Relaxed structures from a DFT study of SiH(NMe2)3 adsorbed on bare TiN(100)

They can include metastable forms and reference structures, such as a clean host or a free molecule. Learned potentials proposed many of the starting structures, and made any amorphous part.

A slab (C6H19N55SiTi52), relaxed in r2SCAN+rVV10 with the first 52 atoms held:
133
Lattice="10.77 0 0 0 10.77 0 0 0 27" pbc="T T F"
N 0 0 5
Ti 2.071 0.414 5
N 4.142 0.828 5
Ti 6.213 1.243 5
N 8.285 1.657 5
Ti 10.356 2.071 5
N 1.657 2.485 5
Ti 3.728 2.9 5
N 5.799 3.314 5
Ti 7.87 3.728 5
N 9.941 4.142 5
Ti 1.243 4.557 5
N 3.314 4.971 5
Ti 5.385 5.385 5
N 7.456 5.799 5
Ti 9.527 6.213 5
N 0.828 6.628 5
Ti 2.9 7.042 5
N 4.971 7.456 5
Ti 7.042 7.87 5
N 9.113 8.285 5
Ti 0.414 8.699 5
N 2.485 9.113 5
Ti 4.557 9.527 5
N 6.628 9.941 5
Ti 8.699 10.356 5
Ti 0 0 7.112
N 2.071 0.414 7.112
Ti 4.142 0.828 7.112
N 6.213 1.243 7.112
Ti 8.285 1.657 7.112
N 10.356 2.071 7.112
Ti 1.657 2.485 7.112
N 3.728 2.9 7.112
Ti 5.799 3.314 7.112
N 7.87 3.728 7.112
Ti 9.941 4.142 7.112
N 1.243 4.557 7.112
Ti 3.314 4.971 7.112
N 5.385 5.385 7.112
Ti 7.456 5.799 7.112
N 9.527 6.213 7.112
Ti 0.828 6.628 7.112
N 2.9 7.042 7.112
Ti 4.971 7.456 7.112
N 7.042 7.87 7.112
Ti 9.113 8.285 7.112
N 0.414 8.699 7.112
Ti 2.485 9.113 7.112
N 4.557 9.527 7.112
Ti 6.628 9.941 7.112
N 8.699 10.356 7.112
Ti 2.074 0.396 9.225
N 4.143 0.824 9.237
Ti 6.216 1.238 9.216
N 8.286 1.655 9.236
Ti 10.357 2.071 9.219
N 1.658 2.486 9.234
Ti 3.729 2.897 9.216
N 5.799 3.314 9.237
Ti 7.871 3.726 9.217
N 9.944 4.144 9.235
Ti 1.241 4.577 9.224
N 3.312 4.975 9.236
Ti 5.381 5.391 9.219
N 7.46 5.799 9.235
Ti 9.546 6.217 9.229
N 4.965 7.455 9.225
Ti 7.035 7.868 9.222
N 9.117 8.284 9.235
Ti 0.433 8.685 9.24
Ti 4.542 9.516 9.24
N 6.625 9.938 9.238
Ti 8.704 10.354 9.222
N 0.002 10.765 9.229
N 0.831 6.63 9.256
Ti 2.886 7.058 9.253
N 2.485 9.112 9.252
Ti 10.76 0.008 11.217
Ti 4.149 0.836 11.223
Ti 8.284 1.656 11.227
Ti 1.66 2.487 11.213
Ti 5.801 3.312 11.225
Ti 9.942 4.136 11.22
Ti 3.317 4.959 11.219
Ti 7.459 5.795 11.218
Ti 4.974 7.445 11.23
Ti 9.105 8.278 11.218
Ti 6.635 9.942 11.224
Ti 0.844 6.63 11.334
Ti 2.474 9.131 11.32
N 2.072 0.43 11.358
N 6.217 1.243 11.385
N 10.357 2.074 11.391
N 3.73 2.898 11.391
N 7.872 3.725 11.384
N 1.246 4.548 11.361
N 5.391 5.372 11.369
N 9.521 6.206 11.375
N 2.911 7.037 11.403
N 7.045 7.866 11.389
N 0.4 8.701 11.363
N 4.564 9.537 11.385
N 8.697 10.355 11.391
H 4.745 8.126 13.348
H 5.235 6.408 13.584
H 0.108 9.592 13.596
H 1.047 0.329 13.652
N 0.917 6.665 13.841
N 2.208 9.353 13.816
H 3.215 0.416 13.94
H 0.507 4.597 13.894
H 9.639 6.204 13.944
H 9.975 7.928 13.932
H 2.221 4.99 13.996
C 4.896 7.326 14.082
C 0.949 10.093 14.073
H 4.271 9.789 14.162
C 1.227 5.298 14.322
C 10.319 6.969 14.319
C 3.288 10.189 14.389
Si 2.129 7.761 14.583
H 5.709 7.669 14.737
N 3.684 7.117 14.844
H 0.747 10.192 15.148
H 1.168 5.229 15.419
H 10.267 6.995 15.416
H 3.184 10.3 15.477
H 4.131 5.192 15.616
C 3.903 6.21 15.959
H 1.57 7.958 15.956
H 3.024 6.163 16.602
H 4.747 6.556 16.568

A slab (C6H19N55SiTi52), relaxed in r2SCAN+rVV10 with the first 52 atoms held:
133
Lattice="10.77 0 0 0 10.77 0 0 0 27" pbc="T T F"
N 0 0 5
Ti 2.071 0.414 5
N 4.142 0.828 5
Ti 6.213 1.243 5
N 8.285 1.657 5
Ti 10.356 2.071 5
N 1.657 2.485 5
Ti 3.728 2.9 5
N 5.799 3.314 5
Ti 7.87 3.728 5
N 9.941 4.142 5
Ti 1.243 4.557 5
N 3.314 4.971 5
Ti 5.385 5.385 5
N 7.456 5.799 5
Ti 9.527 6.213 5
N 0.828 6.628 5
Ti 2.9 7.042 5
N 4.971 7.456 5
Ti 7.042 7.87 5
N 9.113 8.285 5
Ti 0.414 8.699 5
N 2.485 9.113 5
Ti 4.557 9.527 5
N 6.628 9.941 5
Ti 8.699 10.356 5
Ti 0 0 7.112
N 2.071 0.414 7.112
Ti 4.142 0.828 7.112
N 6.213 1.243 7.112
Ti 8.285 1.657 7.112
N 10.356 2.071 7.112
Ti 1.657 2.485 7.112
N 3.728 2.9 7.112
Ti 5.799 3.314 7.112
N 7.87 3.728 7.112
Ti 9.941 4.142 7.112
N 1.243 4.557 7.112
Ti 3.314 4.971 7.112
N 5.385 5.385 7.112
Ti 7.456 5.799 7.112
N 9.527 6.213 7.112
Ti 0.828 6.628 7.112
N 2.9 7.042 7.112
Ti 4.971 7.456 7.112
N 7.042 7.87 7.112
Ti 9.113 8.285 7.112
N 0.414 8.699 7.112
Ti 2.485 9.113 7.112
N 4.557 9.527 7.112
Ti 6.628 9.941 7.112
N 8.699 10.356 7.112
N 0 0 9.25
Ti 2.058 0.404 9.23
N 4.14 0.826 9.235
Ti 6.218 1.241 9.216
N 8.287 1.654 9.24
Ti 10.36 2.055 9.228
N 1.657 2.483 9.229
Ti 3.728 2.898 9.22
N 5.799 3.313 9.237
Ti 7.87 3.728 9.218
N 9.942 4.141 9.238
Ti 1.243 4.555 9.22
N 3.312 4.973 9.238
Ti 5.382 5.386 9.22
N 7.455 5.8 9.236
Ti 9.526 6.223 9.221
N 0.827 6.632 9.239
Ti 2.895 7.05 9.226
N 4.969 7.457 9.241
Ti 7.045 7.872 9.224
N 9.115 8.287 9.229
Ti 0.413 8.717 9.244
N 2.483 9.113 9.237
Ti 4.546 9.524 9.226
N 6.63 9.941 9.24
Ti 8.717 10.352 9.24
Ti 4.151 0.828 11.218
Ti 8.277 1.659 11.228
Ti 1.662 2.495 11.219
Ti 5.796 3.312 11.228
Ti 9.94 4.142 11.222
Ti 3.314 4.972 11.229
Ti 7.45 5.793 11.223
Ti 0.833 6.619 11.225
Ti 4.97 7.458 11.232
Ti 9.109 8.278 11.234
Ti 6.622 9.941 11.227
Ti 0.007 0.016 11.321
N 2.083 0.423 11.338
Ti 2.48 9.111 11.261
N 6.213 1.244 11.385
N 10.352 2.083 11.373
N 3.73 2.899 11.387
N 7.868 3.728 11.386
N 1.242 4.558 11.391
N 5.384 5.383 11.384
N 9.526 6.204 11.369
N 2.9 7.035 11.386
N 7.037 7.866 11.388
N 0.408 8.692 11.375
N 4.561 9.529 11.391
N 8.69 10.359 11.393
H 2.193 9.216 13.403
H 9.099 8.97 13.457
H 0.858 2.204 13.623
H 9.196 7.186 13.556
H 2.213 1.046 13.718
N 0.266 0.189 13.807
C 1.22 1.283 14.1
H 9.499 1.581 14.09
C 9.335 8.124 14.111
H 8.951 10.681 14.164
Si 1.056 9.454 14.346
C 9.761 0.577 14.442
H 0.286 6.14 14.593
N 10.685 8.221 14.62
H 3.798 9.855 14.808
H 8.591 8.139 14.92
H 1.29 1.473 15.179
C 0.329 6.994 15.284
H 9.842 0.614 15.537
H 1.349 7.085 15.657
N 1.961 9.624 15.792
C 3.366 9.971 15.805
H 3.531 0.239 16.128
H 10.44 6.769 16.133
H 3.921 9.319 16.492
H 0.291 9.404 17.034
C 1.339 9.703 17.097
H 1.382 10.721 17.512
H 1.84 9.037 17.811

A slab (C6H19N55SiTi52), relaxed in r2SCAN+rVV10 with the first 52 atoms held:
133
Lattice="10.77 0 0 0 10.77 0 0 0 27" pbc="T T F"
N 0 0 5
Ti 2.071 0.414 5
N 4.142 0.828 5
Ti 6.213 1.243 5
N 8.285 1.657 5
Ti 10.356 2.071 5
N 1.657 2.485 5
Ti 3.728 2.9 5
N 5.799 3.314 5
Ti 7.87 3.728 5
N 9.941 4.142 5
Ti 1.243 4.557 5
N 3.314 4.971 5
Ti 5.385 5.385 5
N 7.456 5.799 5
Ti 9.527 6.213 5
N 0.828 6.628 5
Ti 2.9 7.042 5
N 4.971 7.456 5
Ti 7.042 7.87 5
N 9.113 8.285 5
Ti 0.414 8.699 5
N 2.485 9.113 5
Ti 4.557 9.527 5
N 6.628 9.941 5
Ti 8.699 10.356 5
Ti 0 0 7.112
N 2.071 0.414 7.112
Ti 4.142 0.828 7.112
N 6.213 1.243 7.112
Ti 8.285 1.657 7.112
N 10.356 2.071 7.112
Ti 1.657 2.485 7.112
N 3.728 2.9 7.112
Ti 5.799 3.314 7.112
N 7.87 3.728 7.112
Ti 9.941 4.142 7.112
N 1.243 4.557 7.112
Ti 3.314 4.971 7.112
N 5.385 5.385 7.112
Ti 7.456 5.799 7.112
N 9.527 6.213 7.112
Ti 0.828 6.628 7.112
N 2.9 7.042 7.112
Ti 4.971 7.456 7.112
N 7.042 7.87 7.112
Ti 9.113 8.285 7.112
N 0.414 8.699 7.112
Ti 2.485 9.113 7.112
N 4.557 9.527 7.112
Ti 6.628 9.941 7.112
N 8.699 10.356 7.112
Ti 2.07 0.41 9.222
N 4.141 0.827 9.237
Ti 6.213 1.244 9.219
N 8.285 1.654 9.236
Ti 10.355 2.071 9.218
N 1.655 2.487 9.237
Ti 3.727 2.897 9.218
N 5.799 3.314 9.236
Ti 7.87 3.731 9.216
N 9.941 4.147 9.237
Ti 1.238 4.572 9.228
N 3.312 4.971 9.235
Ti 5.383 5.384 9.218
N 7.46 5.801 9.237
Ti 9.541 6.234 9.244
N 0.828 6.629 9.25
Ti 2.88 7.039 9.227
N 4.971 7.455 9.236
Ti 7.062 7.873 9.226
N 9.115 8.286 9.25
Ti 0.402 8.682 9.243
N 2.481 9.111 9.234
Ti 4.558 9.526 9.218
N 6.629 9.941 9.235
Ti 8.703 10.34 9.229
N 0 10.766 9.234
Ti 0.001 0.01 11.22
Ti 4.14 0.829 11.228
Ti 8.282 1.661 11.222
Ti 1.656 2.482 11.224
Ti 5.8 3.313 11.227
Ti 9.938 4.134 11.222
Ti 3.319 4.966 11.22
Ti 7.45 5.793 11.222
Ti 4.974 7.454 11.217
Ti 2.494 9.117 11.22
Ti 6.619 9.942 11.22
Ti 0.83 6.628 11.322
Ti 9.112 8.287 11.323
N 2.073 0.415 11.391
N 6.211 1.244 11.385
N 10.353 2.071 11.392
N 3.728 2.898 11.386
N 7.868 3.727 11.386
N 1.244 4.546 11.368
N 5.385 5.383 11.388
N 9.524 6.206 11.378
N 2.911 7.039 11.37
N 7.033 7.867 11.368
N 0.422 8.712 11.378
N 4.558 9.526 11.39
N 8.69 10.366 11.37
N 0.867 6.705 13.809
H 2.818 7.467 13.819
N 9.171 8.357 13.804
H 1.565 8.709 13.835
H 10.758 9.765 13.824
H 9.133 10.452 13.819
H 2.346 5.205 13.897
H 9.184 5.712 13.939
H 7.223 9.158 13.895
H 0.7 4.596 14.037
H 7.282 7.404 14.035
C 1.841 7.731 14.229
C 9.752 9.648 14.223
C 1.363 5.411 14.33
C 7.786 8.326 14.327
Si 9.965 6.877 14.382
H 1.929 7.792 15.321
H 9.78 9.751 15.316
H 1.458 5.432 15.424
H 7.771 8.422 15.421
H 8.7 5.027 16.025
N 9.882 6.76 16.098
H 0.268 8.463 16.55
C 9.147 5.699 16.758
C 10.489 7.667 17.051
H 9.805 5.105 17.407
H 8.341 6.104 17.386
H 0.422 7.14 17.711
H 9.73 8.138 17.693

A slab (C6H19N55SiTi52), relaxed in rev-vdW-DF2 with the first 52 atoms held:
133
Lattice="10.7851 0 0 0 10.7851 0 0 0 27.0378" pbc="T T F"
N 0 0 5.007
Ti 2.074 0.415 5.007
N 4.148 0.829 5.007
Ti 6.222 1.245 5.007
N 8.297 1.659 5.007
Ti 10.37 2.074 5.007
N 1.659 2.489 5.007
Ti 3.733 2.904 5.007
N 5.807 3.319 5.007
Ti 7.881 3.733 5.007
N 9.955 4.148 5.007
Ti 1.245 4.563 5.007
N 3.319 4.978 5.007
Ti 5.393 5.393 5.007
N 7.466 5.807 5.007
Ti 9.54 6.222 5.007
N 0.829 6.637 5.007
Ti 2.904 7.052 5.007
N 4.978 7.466 5.007
Ti 7.052 7.881 5.007
N 9.126 8.297 5.007
Ti 0.415 8.711 5.007
N 2.489 9.126 5.007
Ti 4.563 9.54 5.007
N 6.637 9.955 5.007
Ti 8.711 10.37 5.007
Ti 0 0 7.122
N 2.074 0.415 7.122
Ti 4.148 0.829 7.122
N 6.222 1.245 7.122
Ti 8.297 1.659 7.122
N 10.37 2.074 7.122
Ti 1.659 2.489 7.122
N 3.733 2.904 7.122
Ti 5.807 3.319 7.122
N 7.881 3.733 7.122
Ti 9.955 4.148 7.122
N 1.245 4.563 7.122
Ti 3.319 4.978 7.122
N 5.393 5.393 7.122
Ti 7.466 5.807 7.122
N 9.54 6.222 7.122
Ti 0.829 6.637 7.122
N 2.904 7.052 7.122
Ti 4.978 7.466 7.122
N 7.052 7.881 7.122
Ti 9.126 8.297 7.122
N 0.415 8.711 7.122
Ti 2.489 9.126 7.122
N 4.563 9.54 7.122
Ti 6.637 9.955 7.122
N 8.711 10.37 7.122
Ti 2.07 0.421 9.22
N 4.147 0.828 9.241
Ti 6.223 1.239 9.226
N 8.297 1.66 9.248
Ti 10.377 2.068 9.22
N 1.659 2.49 9.245
Ti 3.727 2.912 9.221
N 5.807 3.323 9.247
Ti 7.879 3.755 9.236
N 9.957 4.15 9.243
Ti 1.246 4.558 9.22
N 3.324 4.984 9.248
Ti 9.514 6.237 9.238
N 0.831 6.637 9.248
Ti 2.929 7.055 9.236
N 9.117 8.29 9.247
Ti 0.39 8.709 9.235
N 2.482 9.125 9.244
Ti 4.573 9.521 9.228
Ti 8.712 10.345 9.241
N 10.782 10.781 9.249
Ti 5.409 5.422 9.255
N 7.466 5.806 9.251
N 4.985 7.471 9.267
Ti 7.052 7.868 9.285
N 6.64 9.952 9.254
Ti 10.78 0.008 11.242
Ti 4.132 0.833 11.224
Ti 8.304 1.674 11.234
Ti 1.662 2.489 11.24
Ti 5.796 3.293 11.233
Ti 9.983 4.141 11.227
Ti 3.316 4.971 11.236
Ti 0.847 6.632 11.23
Ti 2.461 9.136 11.229
Ti 6.624 10.046 11.242
Ti 7.506 5.701 11.326
N 9.561 6.203 11.335
Ti 9.188 8.298 11.319
N 4.546 9.565 11.33
N 2.071 0.421 11.391
N 6.215 1.248 11.408
N 10.379 2.071 11.392
N 3.727 2.906 11.394
N 7.895 3.712 11.395
N 1.247 4.557 11.392
N 5.389 5.38 11.388
N 2.891 7.053 11.41
Ti 4.894 7.481 11.357
N 0.418 8.715 11.409
N 8.709 10.383 11.393
N 7.017 7.903 11.619
H 8.807 8.012 13.129
Si 7.21 7.661 13.419
N 7.668 5.898 13.648
N 5.242 7.679 13.622
H 5.882 4.744 13.731
H 4.396 5.722 13.802
H 3.758 9.185 13.847
H 5.416 9.818 13.772
H 9.707 6.484 13.892
H 9.392 4.728 14.041
H 8.933 9.933 13.988
H 7.359 3.9 14.218
H 3.324 7.054 14.235
C 4.802 8.99 14.151
C 6.823 4.861 14.272
C 9.002 5.738 14.268
C 4.366 6.697 14.296
N 7.528 8.628 14.86
C 8.566 9.633 14.978
H 6.614 5.074 15.337
H 4.841 9.016 15.253
H 8.932 5.829 15.368
H 4.607 6.559 15.367
H 8.172 10.537 15.484
H 9.431 9.272 15.575
H 6.298 7.416 16.079
C 7.034 8.225 16.163
H 6.559 9.065 16.71
H 7.864 7.855 16.799

A slab (C6H19N55SiTi52), relaxed in vdW-DF2 with the first 52 atoms held:
133
Lattice="11.0371 0 0 0 11.0371 0 0 0 27.6696" pbc="T T F"
N 0 0 5.124
Ti 2.122 0.424 5.124
N 4.245 0.849 5.124
Ti 6.367 1.274 5.124
N 8.491 1.698 5.124
Ti 10.613 2.122 5.124
N 1.698 2.547 5.124
Ti 3.821 2.972 5.124
N 5.943 3.396 5.124
Ti 8.065 3.821 5.124
N 10.188 4.245 5.124
Ti 1.274 4.67 5.124
N 3.396 5.094 5.124
Ti 5.519 5.519 5.124
N 7.641 5.943 5.124
Ti 9.763 6.367 5.124
N 0.849 6.792 5.124
Ti 2.972 7.217 5.124
N 5.094 7.641 5.124
Ti 7.217 8.065 5.124
N 9.339 8.491 5.124
Ti 0.424 8.915 5.124
N 2.547 9.339 5.124
Ti 4.67 9.763 5.124
N 6.792 10.188 5.124
Ti 8.915 10.613 5.124
Ti 0 0 7.288
N 2.122 0.424 7.288
Ti 4.245 0.849 7.288
N 6.367 1.274 7.288
Ti 8.491 1.698 7.288
N 10.613 2.122 7.288
Ti 1.698 2.547 7.288
N 3.821 2.972 7.288
Ti 5.943 3.396 7.288
N 8.065 3.821 7.288
Ti 10.188 4.245 7.288
N 1.274 4.67 7.288
Ti 3.396 5.094 7.288
N 5.519 5.519 7.288
Ti 7.641 5.943 7.288
N 9.763 6.367 7.288
Ti 0.849 6.792 7.288
N 2.972 7.217 7.288
Ti 5.094 7.641 7.288
N 7.217 8.065 7.288
Ti 9.339 8.491 7.288
N 0.424 8.915 7.288
Ti 2.547 9.339 7.288
N 4.67 9.763 7.288
Ti 6.792 10.188 7.288
N 8.915 10.613 7.288
Ti 2.117 0.431 9.433
Ti 6.369 1.267 9.438
Ti 10.62 2.115 9.432
Ti 3.813 2.981 9.432
Ti 1.275 4.664 9.432
Ti 7.214 8.049 9.443
N 4.244 0.846 9.465
N 8.49 1.699 9.473
N 1.699 2.549 9.468
N 5.942 3.4 9.473
Ti 8.062 3.848 9.453
N 10.19 4.248 9.467
N 3.404 5.101 9.474
Ti 5.542 5.562 9.489
N 7.639 5.947 9.489
Ti 9.726 6.39 9.468
N 0.852 6.793 9.474
Ti 3.006 7.221 9.454
N 5.107 7.646 9.503
N 9.325 8.484 9.483
Ti 0.397 8.912 9.45
N 2.539 9.338 9.469
Ti 4.683 9.733 9.453
N 6.796 10.181 9.483
Ti 8.916 10.577 9.464
N 11.032 11.033 9.473
Ti 11.027 0.019 11.509
Ti 4.222 0.847 11.488
Ti 8.5 1.723 11.5
Ti 1.704 2.546 11.506
Ti 5.92 3.356 11.499
Ti 10.232 4.237 11.491
Ti 3.397 5.08 11.503
Ti 0.876 6.782 11.496
Ti 2.503 9.355 11.494
Ti 6.786 10.292 11.51
N 2.118 0.432 11.643
N 10.623 2.121 11.644
N 3.814 2.971 11.646
N 1.278 4.662 11.646
N 5.516 5.499 11.647
Ti 7.686 5.799 11.621
N 9.786 6.345 11.593
Ti 9.427 8.495 11.613
N 4.646 9.791 11.587
N 8.914 10.629 11.647
N 6.36 1.272 11.663
N 8.079 3.799 11.66
N 2.96 7.218 11.671
Ti 4.987 7.672 11.666
N 0.424 8.919 11.67
N 7.162 8.118 11.977
H 8.987 8.21 13.443
Si 7.388 7.862 13.758
N 7.85 6.078 14.001
N 5.324 7.856 13.965
H 6.054 4.927 14.128
H 5.457 10.004 14.126
H 4.502 5.882 14.184
H 9.913 6.633 14.249
H 3.819 9.354 14.218
H 9.018 10.247 14.334
H 9.572 4.904 14.448
C 4.862 9.178 14.507
H 7.513 4.092 14.638
C 9.202 5.917 14.641
H 3.416 7.187 14.62
C 6.986 5.05 14.662
C 4.458 6.853 14.667
N 7.66 8.867 15.197
C 8.722 9.878 15.313
H 4.91 9.202 15.601
H 6.779 5.296 15.711
H 9.128 6.044 15.729
H 4.719 6.731 15.726
H 9.619 9.485 15.82
H 8.356 10.732 15.901
H 6.469 7.638 16.457
C 7.199 8.441 16.527
H 8.042 8.072 17.133
H 6.74 9.271 17.082
